Relaxed structures from a DFT study of Mn on Ga's site at the threading screw (c-type) dislocation in GaN (P63mc)

They can include metastable forms and reference structures, such as a clean host or a free molecule. Learned potentials proposed many of the starting structures, and made any amorphous part.

The defect in the dipole's cell (Ga335MnN336, charge -2, net moment 3.8 μB), relaxed in r2SCAN:
672
Lattice="17.5781 -19.2567 2.5678 20.6375 19.2567 -2.5087 0 0 10.3674" pbc="T T T"
N 15.387 13.294 -1.383
N 16.969 10.533 -1.33
N 23.312 10.565 -1.302
N 24.897 13.329 -1.295
N 20.14 10.553 -1.237
N 18.55 13.31 -1.186
N 21.724 13.324 -1.161
N 20.121 16.082 -0.951
N 23.295 16.093 -0.995
Ga 13.75 8.699 -0.907
Ga 26.523 8.727 -0.894
Ga 15.349 11.45 -0.79
Ga 24.926 5.989 -0.668
Ga 16.942 8.702 -0.673
Ga 23.33 8.729 -0.663
Ga 24.927 11.475 -0.734
Ga 15.344 5.949 -0.647
Ga 20.136 8.717 -0.589
Ga 18.538 11.459 -0.612
Ga 21.732 11.471 -0.595
Ga 16.938 14.206 -0.568
Ga 18.542 5.963 -0.496
Ga 21.735 5.979 -0.497
Ga 20.129 14.213 -0.46
Ga 23.324 14.222 -0.512
N 4.249 3.242 -0.258
Ga 16.955 3.212 -0.313
Ga 20.147 3.225 -0.258
Ga 23.332 3.246 -0.316
Ga 18.521 16.956 -0.247
Ga 21.706 16.965 -0.23
N 32.83 3.213 -0.059
Ga 12.201 0.462 0.029
Ga 15.388 0.466 0.004
Ga 18.575 0.471 0.021
Ga 21.752 0.486 0.039
Ga 24.906 0.524 0.03
N 7.493 3.232 0.053
N 9.265 0.383 0.233
Ga 2.633 2.289 0.222
Ga 17.012 -2.284 0.334
Ga 5.828 2.287 0.347
Ga 34.459 2.265 0.347
Ga 23.396 -2.253 0.413
N 31.216 5.959 0.43
N 28.261 -3.173 0.518
Ga 13.829 -2.285 0.486
N 29.607 3.197 0.525
N 9.051 5.954 0.504
Ga 31.255 2.245 0.579
Ga 26.586 -2.208 0.657
N 10.619 8.707 0.705
N 29.656 8.733 0.715
Ga 24.988 -5.003 0.807
N 8.95 -3.148 0.772
N 10.737 3.218 0.806
Ga 32.856 5.009 0.8
N 7.431 -5.926 0.913
Ga 12.245 -5.026 0.905
Ga 10.636 -2.245 0.937
Ga 9.05 2.385 0.865
Ga 7.394 5.032 0.87
N 28.062 5.972 0.901
N 12.222 5.947 0.978
N 13.793 8.699 1.049
Ga 10.65 -7.775 1.13
Ga 26.568 -7.778 1.095
N 26.484 8.736 1.061
Ga 28.153 -4.997 1.212
N 31.399 -3.182 1.158
Ga 8.985 7.781 1.155
N 15.393 11.437 1.163
N 24.899 11.499 1.221
N 5.814 -3.165 1.311
Ga 29.69 4.969 1.266
N 15.372 5.922 1.31
N 24.889 5.98 1.286
N 16.964 8.687 1.281
N 23.307 8.732 1.291
N 18.553 11.465 1.341
Ga 9.065 -4.987 1.357
N 13.804 3.137 1.448
N 26.485 3.24 1.381
Ga 10.582 5.025 1.393
N 20.136 8.709 1.364
N 21.723 11.484 1.359
N 16.978 14.224 1.386
N 23.309 14.254 1.443
Ga 7.479 -7.774 1.489
Ga 29.74 -7.789 1.46
N 34.531 -3.179 1.517
N 18.551 5.934 1.459
N 21.726 5.952 1.457
Ga 12.163 7.787 1.545
Ga 28.118 7.795 1.525
N 20.138 14.238 1.494
Ga 29.757 -2.24 1.569
N 16.974 3.166 1.644
N 23.328 3.187 1.637
Ga 31.335 -5.043 1.697
N 7.164 -0.374 1.66
N 20.152 3.18 1.697
Ga 13.755 10.537 1.657
Ga 26.524 10.564 1.709
N 18.549 16.994 1.707
N 21.714 17.002 1.724
Ga 5.879 -5.032 1.78
N 1.028 -0.41 1.845
N 4.167 -0.391 1.8
N 32.909 -0.397 1.845
N 28.406 0.356 1.81
Ga 26.525 5.078 1.821
Ga 15.346 7.782 1.849
Ga 24.927 7.821 1.849
Ga 7.399 -2.255 1.885
N 36.08 -0.415 1.907
Mn 28.111 2.25 1.928
Ga 13.75 5.026 1.877
Ga 16.952 10.526 1.901
Ga 23.333 10.564 1.928
Ga 15.372 13.252 1.85
Ga 24.93 13.318 1.933
N 12.253 0.284 1.986
N 15.416 0.393 1.96
N 18.593 0.418 1.977
N 21.782 0.427 1.997
N 24.99 0.418 1.991
Ga 18.545 7.79 2.007
Ga 21.738 7.807 2.009
Ga 20.14 10.548 1.993
Ga 18.543 13.288 2.044
N 29.645 -0.33 2.074
Ga 12.231 2.217 2.062
Ga 16.949 5.041 2.109
Ga 23.341 5.062 2.097
Ga 21.734 13.305 2.069
N 18.614 -16.021 2.237
Ga 4.251 -2.28 2.183
Ga 32.915 -2.3 2.151
N 2.621 2.352 2.179
Ga 20.146 5.052 2.177
Ga 23.323 16.058 2.232
N 15.407 -16.028 2.278
N 17.02 -2.338 2.289
N 20.213 -2.324 2.279
Ga 8.808 0.343 2.307
Ga 15.382 2.287 2.329
Ga 24.967 2.33 2.301
N 34.461 2.34 2.307
N 5.803 2.38 2.296
Ga 20.127 16.044 2.277
N 13.84 -2.365 2.438
N 23.42 -2.316 2.371
Ga 18.565 2.3 2.412
Ga 21.757 2.312 2.418
N 17.002 -13.289 2.487
N 20.212 -13.282 2.503
N 18.616 -5.07 2.493
N 21.815 -5.058 2.549
N 31.278 2.391 2.546
N 13.789 -13.293 2.625
N 18.608 -10.548 2.601
N 17.011 -7.814 2.628
N 20.214 -7.804 2.622
N 15.421 -5.083 2.586
N 26.66 -2.321 2.63
Ga 2.604 0.463 2.581
Ga 5.72 0.474 2.579
N 23.424 -13.286 2.689
N 15.402 -10.554 2.671
N 21.816 -10.542 2.685
Ga 17.009 -0.453 2.712
Ga 20.191 -0.442 2.722
Ga 34.491 0.443 2.663
Ga 31.398 0.528 2.651
Ga 37.659 0.454 2.653
Ga 17.016 -16.973 2.784
N 13.812 -7.819 2.787
N 23.415 -7.795 2.766
N 25.015 -5.041 2.761
Ga 13.848 -0.463 2.762
Ga 23.39 -0.421 2.761
Ga 26.621 -0.381 2.801
N 8.958 2.267 2.819
N 7.421 5.062 2.824
N 32.846 5.078 2.759
N 12.196 -10.542 2.89
N 25.015 -10.547 2.922
N 12.234 -5.093 2.857
N 10.681 -2.424 2.897
Ga 18.605 -14.221 3.047
Ga 18.621 -3.2 2.99
Ga 21.812 -3.183 3.035
Ga 4.202 3.213 2.969
Ga 15.412 -14.229 3.101
Ga 21.793 -14.219 3.141
N 10.61 -7.773 3.087
N 26.602 -7.796 3.051
Ga 15.447 -3.213 3.073
Ga 10.72 -0.536 3.11
N 9.031 7.77 3.113
Ga 17.013 -11.473 3.225
Ga 20.201 -11.465 3.236
Ga 17.03 -5.963 3.207
Ga 20.212 -5.949 3.192
N 28.2 -5.063 3.17
Ga 25.016 -3.15 3.218
Ga 32.872 3.194 3.172
N 29.624 5.05 3.231
Ga 15.429 -8.724 3.334
Ga 18.614 -8.713 3.256
Ga 21.799 -8.704 3.328
Ga 23.396 -5.935 3.327
N 9.011 -4.994 3.318
Ga 7.377 3.179 3.266
Ga 13.822 -11.478 3.366
Ga 23.384 -11.466 3.404
N 7.434 -7.754 3.447
N 29.786 -7.798 3.417
Ga 13.854 -5.978 3.381
Ga 12.304 -3.243 3.365
N 10.627 4.976 3.354
Ga 24.975 -8.708 3.549
N 29.927 -2.518 3.512
N 12.205 7.756 3.503
N 28.059 7.797 3.483
Ga 12.236 -8.714 3.557
Ga 26.557 -5.948 3.627
N 31.422 -5.099 3.646
N 13.791 10.531 3.614
Ga 10.642 -11.486 3.653
Ga 10.656 -5.938 3.72
N 5.846 -4.981 3.738
Ga 28.181 -3.229 3.744
Ga 29.486 3.158 3.681
Ga 8.979 5.927 3.728
Ga 31.275 5.929 3.658
N 26.486 10.566 3.665
N 7.43 -2.174 3.844
N 27.721 2.053 3.815
N 13.796 4.987 3.835
N 26.446 5.034 3.783
N 15.376 7.766 3.805
N 24.89 7.806 3.805
N 15.38 13.301 3.802
Ga 9.064 -8.701 3.888
Ga 28.149 -8.711 3.882
Ga 10.572 8.701 3.932
Ga 29.699 8.709 3.941
N 16.966 10.536 3.854
N 20.138 10.555 3.947
N 23.311 10.566 3.882
N 24.896 13.329 3.889
Ga 29.747 -5.965 4.049
Ga 9.082 -3.168 3.977
N 12.245 2.175 4.007
Ga 10.569 3.14 4.001
N 18.552 7.782 3.96
N 21.722 7.799 3.962
N 18.547 13.314 3.999
N 21.722 13.326 4.023
Ga 7.479 -5.933 4.14
N 32.985 -2.272 4.101
N 4.256 -2.233 4.138
Ga 29.749 -0.711 4.135
N 16.965 5.014 4.064
N 20.134 5.03 4.13
N 23.295 5.043 4.052
Ga 28.099 5.963 4.132
Ga 12.154 5.933 4.205
N 20.116 16.085 4.233
N 23.293 16.093 4.189
N 15.383 2.246 4.282
N 24.802 2.267 4.257
Ga 13.749 8.701 4.277
Ga 26.521 8.725 4.289
Ga 31.394 -3.316 4.414
N 18.551 2.265 4.366
N 21.703 2.275 4.371
Ga 15.346 11.454 4.394
Ga 24.927 11.476 4.449
Ga 5.897 -3.177 4.536
N 2.646 0.502 4.534
N 5.85 0.535 4.512
Ga 15.342 5.95 4.536
Ga 24.918 5.986 4.516
Ga 16.94 8.704 4.511
Ga 23.329 8.729 4.521
N 31.316 0.417 4.618
N 34.497 0.482 4.618
N 37.675 0.492 4.608
Ga 26.435 3.23 4.583
Ga 20.134 8.719 4.595
Ga 18.536 11.462 4.571
Ga 21.731 11.472 4.589
Ga 16.934 14.211 4.615
N 17.012 -16.917 4.741
Ga 34.523 -3.228 4.745
N 13.779 -0.512 4.718
N 16.978 -0.492 4.667
N 20.156 -0.483 4.676
N 23.307 -0.482 4.715
Ga 13.743 3.198 4.67
Ga 18.538 5.965 4.688
Ga 21.729 5.981 4.685
Ga 20.127 14.215 4.724
Ga 23.323 14.222 4.672
N 26.363 -0.542 4.774
N 18.603 -3.227 4.945
Ga 7.508 -0.405 4.899
N 4.247 3.242 4.926
Ga 16.949 3.213 4.871
Ga 20.131 3.227 4.926
Ga 23.295 3.245 4.867
Ga 18.515 16.959 4.937
N 18.605 -14.173 5.002
N 15.397 -3.235 5.029
N 21.806 -3.223 4.991
Ga 4.259 -0.449 5.034
Ga 27.976 0.437 4.96
Ga 21.704 16.966 4.953
N 15.406 -14.18 5.057
N 21.801 -14.165 5.095
N 20.215 -5.963 5.146
Ga 1.056 -0.459 5.074
Ga 32.894 -0.499 5.07
Ga 36.084 -0.472 5.134
N 10.467 -0.41 5.09
N 32.803 3.21 5.133
N 17.007 -11.442 5.179
N 20.209 -11.437 5.189
N 18.612 -8.703 5.209
N 17.009 -5.969 5.161
N 25.01 -3.231 5.18
Ga 12.199 0.462 5.213
Ga 15.385 0.466 5.187
Ga 18.567 0.471 5.205
Ga 21.736 0.485 5.222
Ga 24.876 0.511 5.215
N 7.492 3.232 5.237
N 13.804 -11.444 5.321
N 15.406 -8.707 5.288
N 21.816 -8.704 5.283
N 13.798 -5.966 5.337
N 23.419 -5.965 5.284
N 12.17 -3.209 5.328
N 23.411 -11.447 5.359
N 9.264 0.383 5.417
Ga 2.631 2.289 5.406
Ga 15.417 -16.061 5.507
Ga 18.602 -16.05 5.466
N 12.2 -8.704 5.514
N 25.016 -8.715 5.506
Ga 17.009 -2.285 5.517
Ga 20.197 -2.277 5.506
Ga 5.827 2.288 5.531
Ga 34.444 2.263 5.533
N 10.606 -11.465 5.611
N 26.62 -5.958 5.587
Ga 23.384 -2.263 5.592
N 31.219 5.956 5.617
Ga 17.008 -13.304 5.716
Ga 20.193 -13.295 5.732
N 10.592 -5.938 5.68
Ga 18.613 -5.035 5.723
N 28.236 -3.172 5.706
Ga 13.827 -2.286 5.67
Ga 31.206 2.247 5.72
N 29.51 3.18 5.678
N 9.05 5.955 5.688
Ga 13.822 -13.308 5.849
Ga 18.606 -10.545 5.831
N 9.019 -8.702 5.845
N 28.198 -8.725 5.839
Ga 15.427 -5.041 5.816
Ga 21.8 -5.027 5.778
Ga 26.545 -2.241 5.85
Ga 23.377 -13.301 5.915
Ga 15.42 -10.552 5.9
Ga 21.793 -10.542 5.914
Ga 17.018 -7.794 5.859
Ga 20.205 -7.787 5.852
N 10.62 8.708 5.888
N 29.652 8.728 5.898
Ga 13.831 -7.796 6.017
Ga 23.39 -7.784 5.995
N 29.791 -5.952 6.007
Ga 24.977 -5.018 5.99
N 8.949 -3.149 5.956
Ga 9.05 2.385 6.049
N 10.736 3.218 5.99
Ga 32.858 5.007 5.989
Ga 12.232 -10.553 6.115
N 7.43 -5.927 6.097
Ga 12.244 -5.026 6.089
Ga 10.635 -2.246 6.121
Ga 7.394 5.032 6.054
N 28.048 5.967 6.086
Ga 24.978 -10.551 6.15
N 12.222 5.947 6.162
N 13.792 8.7 6.233
N 26.482 8.733 6.244
Ga 10.649 -7.777 6.314
Ga 26.568 -7.781 6.279
N 31.377 -3.168 6.347
Ga 8.985 7.781 6.339
N 15.391 11.442 6.347
Ga 28.149 -4.996 6.394
Ga 29.69 4.985 6.413
N 24.899 11.497 6.404
Ga 9.064 -4.988 6.541
N 5.813 -3.166 6.495
N 26.464 3.183 6.529
N 15.371 5.922 6.493
N 24.892 5.962 6.47
N 16.963 8.689 6.464
N 20.136 8.709 6.548
N 23.31 8.725 6.475
N 18.553 11.465 6.525
N 21.724 11.482 6.543
Ga 29.739 -7.787 6.643
N 13.803 3.137 6.631
Ga 10.582 5.025 6.577
N 18.55 5.935 6.643
N 21.725 5.951 6.64
N 16.978 14.225 6.569
N 23.31 14.253 6.627
Ga 7.478 -7.775 6.673
N 34.519 -3.17 6.702
Ga 29.728 -2.204 6.744
Ga 12.163 7.788 6.729
Ga 28.113 7.793 6.71
N 20.139 14.237 6.677
N 7.163 -0.374 6.843
N 16.972 3.166 6.828
N 23.323 3.187 6.826
Ga 13.755 10.538 6.841
Ga 31.326 -5.034 6.882
N 28.24 0.347 6.921
N 20.149 3.181 6.882
Ga 26.523 10.562 6.893
N 18.551 16.993 6.89
N 21.716 17.002 6.908
Ga 5.878 -5.033 6.963
N 1.024 -0.409 7.029
N 4.165 -0.391 6.984
N 32.875 -0.378 7.036
Ga 28.105 2.293 6.988
Ga 26.523 5.056 6.997
Ga 15.346 7.783 7.033
Ga 24.929 7.812 7.033
Ga 15.369 13.259 7.032
Ga 7.398 -2.255 7.069
N 36.067 -0.411 7.091
N 15.415 0.393 7.144
Ga 13.75 5.026 7.061
Ga 16.95 10.528 7.084
Ga 23.334 10.561 7.111
Ga 24.93 13.317 7.117
N 12.252 0.284 7.17
N 18.59 0.418 7.162
N 21.777 0.427 7.181
N 24.985 0.422 7.185
Ga 12.231 2.217 7.246
Ga 18.544 7.791 7.191
Ga 21.737 7.806 7.193
Ga 20.14 10.548 7.177
Ga 18.543 13.288 7.227
Ga 32.9 -2.289 7.335
N 29.534 -0.285 7.253
Ga 16.949 5.042 7.294
Ga 23.336 5.062 7.285
Ga 21.734 13.303 7.252
N 18.61 -16.022 7.422
Ga 4.25 -2.28 7.366
N 2.618 2.352 7.362
Ga 20.144 5.053 7.362
Ga 23.324 16.058 7.416
N 15.396 -16.03 7.465
N 17.019 -2.338 7.473
N 20.211 -2.325 7.463
Ga 8.807 0.343 7.49
Ga 15.381 2.287 7.513
Ga 24.942 2.323 7.504
N 34.44 2.343 7.492
N 5.801 2.38 7.48
Ga 20.129 16.043 7.46
N 13.839 -2.365 7.622
N 23.416 -2.317 7.553
Ga 18.564 2.301 7.597
Ga 21.751 2.312 7.604
N 17 -13.29 7.671
N 20.211 -13.283 7.687
N 18.615 -5.071 7.677
N 21.815 -5.059 7.733
N 31.21 2.439 7.717
N 13.785 -13.296 7.807
N 18.608 -10.548 7.785
N 17.011 -7.814 7.812
N 20.214 -7.805 7.806
N 15.42 -5.083 7.77
N 26.647 -2.324 7.829
Ga 2.601 0.463 7.765
Ga 5.719 0.474 7.762
Ga 37.653 0.454 7.837
Ga 31.35 0.562 7.828
N 23.424 -13.286 7.873
N 15.401 -10.555 7.855
N 21.815 -10.543 7.869
N 25.013 -5.043 7.947
Ga 13.847 -0.463 7.946
Ga 17.008 -0.453 7.896
Ga 20.189 -0.442 7.906
Ga 23.383 -0.424 7.944
Ga 34.475 0.445 7.85
N 32.843 5.082 7.945
Ga 17.01 -16.973 7.968
N 13.811 -7.82 7.971
N 23.415 -7.796 7.951
N 12.233 -5.094 8.041
Ga 26.605 -0.404 7.995
N 8.958 2.266 8.003
N 7.421 5.062 8.008
N 12.194 -10.544 8.073
N 25.016 -10.546 8.106
N 10.681 -2.425 8.081
Ga 18.604 -14.221 8.231
N 26.603 -7.794 8.235
Ga 18.62 -3.2 8.174
Ga 21.81 -3.184 8.219
Ga 4.2 3.213 8.152
Ga 15.41 -14.23 8.284
Ga 21.792 -14.219 8.325
N 10.609 -7.775 8.271
Ga 15.446 -3.213 8.257
Ga 10.719 -0.537 8.293
N 9.031 7.771 8.297
Ga 17.013 -11.474 8.409
Ga 20.201 -11.465 8.42
Ga 18.614 -8.713 8.44
Ga 17.029 -5.963 8.39
Ga 20.212 -5.949 8.376
N 28.204 -5.056 8.354
Ga 25.007 -3.157 8.407
Ga 7.377 3.179 8.449
Ga 32.853 3.197 8.352
N 29.622 5.045 8.374
Ga 13.821 -11.479 8.549
Ga 15.428 -8.725 8.518
Ga 21.799 -8.704 8.513
Ga 23.395 -5.936 8.512
N 9.011 -4.995 8.502
Ga 12.304 -3.243 8.549
N 10.628 4.976 8.538
Ga 23.384 -11.466 8.588
N 7.433 -7.756 8.63
N 29.786 -7.795 8.6
Ga 13.853 -5.979 8.565
Ga 12.236 -8.715 8.741
Ga 24.976 -8.707 8.732
N 29.928 -2.466 8.691
N 12.205 7.756 8.687
N 28.065 7.801 8.666
Ga 10.642 -11.484 8.837
Ga 26.56 -5.945 8.811
N 31.416 -5.085 8.83
Ga 31.272 5.936 8.838
N 13.792 10.529 8.797
N 26.487 10.566 8.849
Ga 10.656 -5.939 8.904
N 5.846 -4.982 8.922
Ga 28.194 -3.223 8.925
N 27.935 2.269 8.938
Ga 8.979 5.927 8.912
N 7.43 -2.175 9.027
Ga 29.627 3.224 8.992
N 13.797 4.987 9.019
N 26.455 5.047 8.951
N 15.377 7.765 8.989
N 24.893 7.808 8.986
Ga 9.062 -8.703 9.071
Ga 28.15 -8.71 9.065
N 18.554 7.78 9.144
N 21.724 7.797 9.146
Ga 10.572 8.701 9.115
Ga 29.701 8.715 9.127
Ga 29.748 -5.964 9.235
Ga 9.082 -3.168 9.16
N 12.247 2.175 9.191
Ga 10.571 3.141 9.185
N 16.968 5.013 9.248
N 23.304 5.043 9.237
Ga 7.479 -5.934 9.324
N 32.99 -2.268 9.282
N 4.256 -2.233 9.322
Ga 29.717 -0.666 9.328
N 20.14 5.029 9.314
Ga 28.107 5.969 9.314
Ga 12.154 5.933 9.389
N 15.387 2.246 9.466
N 24.884 2.292 9.455
Ga 31.39 -3.297 9.59
N 18.562 2.265 9.551
N 21.731 2.278 9.556
Ga 5.898 -3.177 9.719
N 2.648 0.502 9.717
N 5.851 0.534 9.695
N 31.332 0.433 9.784
N 34.507 0.483 9.801
N 37.679 0.492 9.791
Ga 26.529 3.264 9.798
N 17.005 -16.916 9.925
Ga 34.524 -3.227 9.928
N 13.782 -0.512 9.902
N 16.984 -0.491 9.851
N 20.168 -0.48 9.86
N 23.334 -0.471 9.897
Ga 13.746 3.198 9.854
N 26.457 -0.446 9.961
N 18.608 -3.225 10.129
Ga 7.509 -0.405 10.082
N 15.403 -14.179 10.24
N 18.604 -14.173 10.186
N 15.399 -3.234 10.213
N 21.817 -3.216 10.176
Ga 32.898 -0.496 10.243
Ga 4.26 -0.449 10.217
Ga 28.048 0.615 10.195
N 21.801 -14.165 10.279
N 17.011 -5.968 10.345
N 20.219 -5.96 10.33
Ga 1.059 -0.46 10.257
Ga 36.089 -0.472 10.317
N 10.468 -0.409 10.274
N 17.007 -11.442 10.363
N 20.21 -11.436 10.373
N 18.613 -8.702 10.393
N 25.035 -3.202 10.367
N 13.804 -11.444 10.505
N 23.411 -11.446 10.542
N 15.407 -8.706 10.472
N 21.819 -8.7 10.467
N 13.8 -5.965 10.521
N 23.427 -5.955 10.469
N 12.171 -3.208 10.512
Ga 18.598 -16.05 10.649
Ga 15.408 -16.06 10.69
N 12.2 -8.704 10.697
N 25.018 -8.713 10.689
Ga 20.203 -2.275 10.69
N 10.605 -11.461 10.794
N 26.623 -5.953 10.769
Ga 17.006 -13.304 10.899
Ga 20.192 -13.295 10.916
N 10.593 -5.937 10.863
Ga 18.615 -5.033 10.906
Ga 13.822 -13.307 11.035
Ga 18.606 -10.545 11.015
N 9.02 -8.699 11.028
N 28.198 -8.725 11.023
Ga 17.019 -7.793 11.043
Ga 20.207 -7.785 11.035
Ga 15.429 -5.04 11
Ga 21.804 -5.022 10.962
Ga 23.377 -13.301 11.099
Ga 15.42 -10.551 11.084
Ga 21.794 -10.54 11.098
Ga 13.832 -7.796 11.201
Ga 23.394 -7.778 11.179
N 29.794 -5.954 11.192
Ga 12.233 -10.552 11.301
Ga 24.979 -10.55 11.334
